Relaxed structures: P63mc ZnO(10-10) on Cmcm CaSO4(001)

4 cells of ZnO(10-10) on 3 of CaSO4(001), with [1-210] along [010]; the film is strained by +0.1% and −4.4% in the plane and +2.6% along its normal. The learned potential PET-MAD placed the film on the substrate, for up to three pairs of terminations. DFT then relaxed up to 6 Å on each side of the interface, with the rest of the substrate held and the rest of the film rigid, and the same atoms of each slab alone.

The interface (18 Ca, 136 O, 18 S and 64 Zn atoms), relaxed in r2SCAN+rVV10:
236
Lattice="-4.1084 4.6169 0 -5.7284 -9.2339 0 0 0 56" pbc="T T F"
O -5.979 -3.744 6.769
O -5.439 0.873 6.769
O -0.79 0.873 6.769
O -6.846 -6.206 7.881
O -8.076 -3.164 7.887
O -3.428 -3.164 7.887
S -6.593 -3.049 7.899
S -1.944 -3.049 7.899
O -6.306 -1.589 7.881
O -1.658 -1.589 7.881
O -2.888 1.453 7.887
S -1.405 1.568 7.899
Ca -4.59 -5.302 7.99
Ca -4.05 -0.685 7.99
Ca -3.51 3.932 7.99
O -6.045 -3.658 9.145
O -5.505 0.959 9.145
O -0.857 0.959 9.145
O -4.339 -5.573 10.258
O -3.799 -0.956 10.258
O -3.259 3.661 10.258
Ca -5.799 -3.93 11.434
O -8.171 -3.06 11.449
O -3.522 -3.06 11.449
S -7.861 -1.615 11.446
S -3.213 -1.615 11.446
Ca -5.259 0.687 11.434
Ca -0.611 0.687 11.434
O -2.982 1.557 11.449
S -2.673 3.002 11.446
O -6.93 -6.093 11.451
O -6.39 -1.476 11.451
O -1.742 -1.476 11.451
O -4.347 -5.563 12.623
O -3.807 -0.946 12.623
O -3.267 3.671 12.623
O -6.03 -3.671 13.749
O -5.49 0.946 13.749
O -0.842 0.946 13.749
O -6.851 -6.185 14.929
Ca -4.575 -5.307 14.929
O -8.086 -3.148 14.929
O -3.438 -3.148 14.929
S -6.618 -3.011 14.929
S -1.969 -3.011 14.929
O -6.311 -1.568 14.929
O -1.662 -1.568 14.929
Ca -4.035 -0.69 14.929
O -2.898 1.469 14.929
S -1.429 1.606 14.929
Ca -3.495 3.927 14.929
O -6.03 -3.671 16.108
O -5.49 0.946 16.108
O -0.842 0.946 16.108
O -4.347 -5.563 17.235
O -3.807 -0.946 17.235
O -3.267 3.671 17.235
O -6.939 -6.086 18.414
Ca -5.802 -3.927 18.414
O -8.175 -3.049 18.414
O -3.526 -3.049 18.414
S -7.868 -1.606 18.414
S -3.219 -1.606 18.414
O -6.399 -1.469 18.414
O -1.751 -1.469 18.414
Ca -5.262 0.69 18.414
Ca -0.614 0.69 18.414
O -2.986 1.568 18.414
S -2.679 3.011 18.414
O -4.347 -5.563 19.594
O -3.807 -0.946 19.594
O -3.267 3.671 19.594
O -6.03 -3.671 20.72
O -5.49 0.946 20.72
O -0.842 0.946 20.72
O -6.86 -6.194 21.919
Ca -9.222 -5.277 21.872
Ca -4.591 -5.314 21.932
O -8.072 -3.142 21.932
O -3.445 -3.149 21.901
S -6.597 -3.008 21.922
S -1.976 -3.005 21.895
O -6.301 -1.554 21.907
O -1.669 -1.562 21.896
Ca -4.041 -0.687 21.861
O -2.923 1.468 21.874
S -1.449 1.595 21.906
O -5.98 -3.652 23.099
O -5.491 0.946 23.081
O -0.891 0.907 23.087
O -3.364 3.618 24.126
O -3.771 -0.969 24.167
O -4.31 -5.415 24.281
O -6.876 -6.178 25.034
O -8.085 -3.109 25.021
S -8.331 -6.167 25.258
Ca -5.25 0.668 25.311
O -3.493 -3.042 25.443
S -7.94 -1.685 25.363
S -3.184 -1.6 25.361
O -1.712 -1.491 25.386
Ca -0.646 0.656 25.458
O -3.03 1.673 25.514
Ca -5.773 -3.906 25.593
O -6.498 -1.425 25.602
O -8.6 -5.235 26.391
O -3.781 -0.867 26.513
O -4.692 -6.027 26.554
O -5.359 -3.155 27.885
O -1.147 0.609 27.867
Zn -5.526 -7.326 28.247
Zn -4.023 -1.864 28.287
Zn -7.973 -5.387 28.385
O -7.061 -0.523 28.391
O -3.61 2.536 28.394
Zn -5.717 0.701 28.749
Zn -4.654 -4.568 29.039
Zn -6.697 -2.282 29.032
O -6.215 -5.79 29.136
O -8.176 -3.581 29.118
Zn -0.862 -0.961 29.052
Zn -2.676 1.055 29.062
O -2.349 -2.253 29.18
O -4.171 -0.207 29.279
Zn -6.62 -6.294 31.012
O -4.215 -4.128 30.96
Zn -8.678 -3.967 31.003
O -6.244 -1.876 30.964
O -2.314 1.611 30.964
O -4.415 3.973 30.954
Zn -2.771 -2.817 31.052
Zn -4.796 -0.577 31.107
Zn -3.833 2.376 31.941
O -5.101 -7.001 32.009
Zn -3.623 -5.704 31.967
O -7.186 -4.719 32.01
Zn -5.71 -3.435 32.003
Zn -1.785 0.06 32.005
O -5.329 1.075 32.001
O -3.249 -1.24 32.056
O -5.223 -2.99 33.844
O -7.277 -0.682 33.844
O -1.332 0.473 33.844
O -3.386 2.781 33.844
Zn -5.592 -7.458 33.853
Zn -7.646 -5.149 33.853
Zn -3.755 -1.687 33.853
Zn -5.809 0.622 33.853
O -6.142 -5.877 34.876
Zn -4.674 -4.572 34.867
O -8.197 -3.569 34.876
O -2.251 -2.415 34.876
Zn -6.728 -2.264 34.867
Zn -0.782 -1.109 34.867
O -4.305 -0.106 34.876
Zn -2.837 1.199 34.867
Zn -6.619 -6.304 36.724
O -4.196 -4.144 36.715
Zn -8.673 -3.995 36.724
Zn -2.728 -2.841 36.724
O -6.25 -1.836 36.715
Zn -4.782 -0.532 36.724
O -2.359 1.627 36.715
O -4.413 3.935 36.715
O -5.115 -7.032 37.747
Zn -3.647 -5.726 37.738
O -7.169 -4.723 37.747
Zn -5.701 -3.418 37.738
O -3.278 -1.26 37.747
Zn -1.81 0.045 37.738
O -5.332 1.048 37.747
Zn -3.864 2.353 37.738
Zn -5.592 -7.458 39.595
Zn -7.646 -5.149 39.595
O -5.223 -2.99 39.586
Zn -3.755 -1.687 39.595
O -7.277 -0.682 39.586
O -1.332 0.473 39.586
Zn -5.809 0.622 39.595
O -3.386 2.781 39.586
O -6.142 -5.877 40.617
Zn -4.674 -4.572 40.608
O -8.197 -3.569 40.617
O -2.251 -2.415 40.617
Zn -6.728 -2.264 40.608
Zn -0.782 -1.109 40.608
O -4.305 -0.106 40.617
Zn -2.837 1.199 40.608
Zn -6.619 -6.304 42.466
O -4.196 -4.144 42.457
Zn -8.673 -3.995 42.466
Zn -2.728 -2.841 42.466
O -6.25 -1.836 42.457
Zn -4.782 -0.532 42.466
O -2.359 1.627 42.457
O -4.413 3.935 42.457
O -5.115 -7.032 43.488
Zn -3.647 -5.726 43.479
O -7.169 -4.723 43.488
Zn -5.701 -3.418 43.479
O -3.278 -1.26 43.488
Zn -1.81 0.045 43.479
O -5.332 1.048 43.488
Zn -3.864 2.353 43.479
O -5.21 -2.978 45.312
O -7.264 -0.669 45.312
O -1.318 0.485 45.312
O -3.372 2.794 45.312
Zn -5.576 -7.442 45.356
Zn -7.63 -5.133 45.356
Zn -3.739 -1.671 45.356
Zn -5.793 0.638 45.356
Zn -4.685 -4.579 46.282
Zn -6.739 -2.271 46.282
Zn -0.793 -1.117 46.282
Zn -2.848 1.192 46.282
O -6.141 -5.876 46.378
O -8.195 -3.567 46.378
O -2.249 -2.413 46.378
O -4.304 -0.104 46.378
O -4.186 -4.136 48.159
O -6.24 -1.828 48.159
O -2.349 1.635 48.159
O -4.403 3.943 48.159
Zn -6.626 -6.302 48.31
Zn -8.68 -3.994 48.31
Zn -2.734 -2.84 48.31
Zn -4.789 -0.531 48.31
Zn -3.798 -5.861 48.87
Zn -5.852 -3.552 48.87
Zn -1.961 -0.09 48.87
Zn -4.015 2.219 48.87
O -5.138 -7.046 49.233
O -7.193 -4.738 49.233
O -3.301 -1.275 49.233
O -5.356 1.034 49.233

The strained slab of P63mc ZnO(10-10) alone (64 O and 64 Zn atoms), relaxed in r2SCAN+rVV10:
128
Lattice="-4.1084 4.6169 0 -5.7284 -9.2339 0 0 0 34.56" pbc="T T F"
O -5.247 -3.016 6.715
O -7.301 -0.707 6.715
O -1.356 0.447 6.714
O -3.41 2.755 6.715
Zn -5.744 -7.602 7.076
Zn -7.798 -5.293 7.077
Zn -3.907 -1.83 7.077
Zn -5.961 0.478 7.076
Zn -4.68 -4.58 7.637
Zn -6.734 -2.272 7.637
Zn -0.788 -1.117 7.637
Zn -2.843 1.191 7.638
O -6.132 -5.877 7.787
O -8.186 -3.568 7.787
O -2.24 -2.414 7.787
O -4.295 -0.105 7.787
O -4.195 -4.153 9.568
O -6.249 -1.845 9.568
O -2.358 1.618 9.569
O -4.412 3.926 9.569
Zn -6.631 -6.32 9.664
Zn -8.685 -4.012 9.664
Zn -2.74 -2.857 9.664
Zn -4.794 -0.549 9.664
O -5.102 -7.027 10.634
Zn -3.632 -5.72 10.59
O -7.157 -4.719 10.635
Zn -5.686 -3.412 10.59
O -3.265 -1.256 10.634
Zn -1.795 0.051 10.591
O -5.319 1.052 10.634
Zn -3.849 2.36 10.591
Zn -5.593 -7.467 12.466
Zn -7.648 -5.159 12.466
O -5.225 -3 12.457
Zn -3.756 -1.696 12.466
O -7.279 -0.691 12.457
O -1.333 0.463 12.457
Zn -5.811 0.612 12.466
O -3.388 2.771 12.457
O -6.144 -5.887 13.489
Zn -4.675 -4.582 13.48
O -8.198 -3.579 13.489
O -2.252 -2.424 13.489
Zn -6.729 -2.273 13.48
Zn -0.784 -1.119 13.48
O -4.307 -0.116 13.489
Zn -2.838 1.19 13.48
Zn -6.621 -6.313 15.337
O -4.198 -4.154 15.328
Zn -8.675 -4.005 15.337
Zn -2.729 -2.851 15.337
O -6.252 -1.846 15.328
Zn -4.784 -0.542 15.337
O -2.361 1.617 15.328
O -4.415 3.926 15.328
O -5.117 -7.041 16.36
Zn -3.648 -5.736 16.351
O -7.171 -4.733 16.36
Zn -5.702 -3.427 16.351
O -3.28 -1.27 16.36
Zn -1.811 0.035 16.351
O -5.334 1.038 16.36
Zn -3.865 2.344 16.351
Zn -5.593 -7.467 18.208
Zn -7.648 -5.159 18.208
O -5.225 -3 18.199
Zn -3.756 -1.696 18.208
O -7.279 -0.691 18.199
O -1.333 0.463 18.199
Zn -5.811 0.612 18.208
O -3.388 2.771 18.199
O -6.144 -5.887 19.231
Zn -4.675 -4.582 19.222
O -8.198 -3.579 19.231
O -2.252 -2.424 19.231
Zn -6.729 -2.273 19.222
Zn -0.784 -1.119 19.222
O -4.307 -0.116 19.231
Zn -2.838 1.19 19.222
Zn -6.621 -6.313 21.079
O -4.198 -4.154 21.07
Zn -8.675 -4.005 21.079
Zn -2.729 -2.851 21.079
O -6.252 -1.846 21.07
Zn -4.784 -0.542 21.079
O -2.361 1.617 21.07
O -4.415 3.926 21.07
O -5.117 -7.041 22.102
Zn -3.648 -5.736 22.092
O -7.171 -4.733 22.102
Zn -5.702 -3.427 22.092
O -3.28 -1.27 22.102
Zn -1.811 0.035 22.092
O -5.334 1.038 22.102
Zn -3.865 2.344 22.092
O -5.211 -2.987 23.925
O -7.265 -0.679 23.925
O -1.32 0.475 23.925
O -3.374 2.784 23.925
Zn -5.578 -7.451 23.969
Zn -7.632 -5.143 23.969
Zn -3.741 -1.68 23.969
Zn -5.795 0.628 23.969
Zn -4.686 -4.589 24.895
Zn -6.74 -2.281 24.895
Zn -0.795 -1.126 24.895
Zn -2.849 1.182 24.895
O -6.142 -5.885 24.991
O -8.196 -3.577 24.991
O -2.251 -2.422 24.991
O -4.305 -0.114 24.991
O -4.188 -4.146 26.772
O -6.242 -1.838 26.772
O -2.351 1.625 26.772
O -4.405 3.934 26.772
Zn -6.627 -6.312 26.923
Zn -8.681 -4.003 26.923
Zn -2.736 -2.849 26.923
Zn -4.79 -0.541 26.923
Zn -3.8 -5.87 27.483
Zn -5.854 -3.562 27.483
Zn -1.962 -0.099 27.483
Zn -4.017 2.209 27.483
O -5.14 -7.056 27.846
O -7.194 -4.747 27.846
O -3.303 -1.284 27.846
O -5.357 1.024 27.846
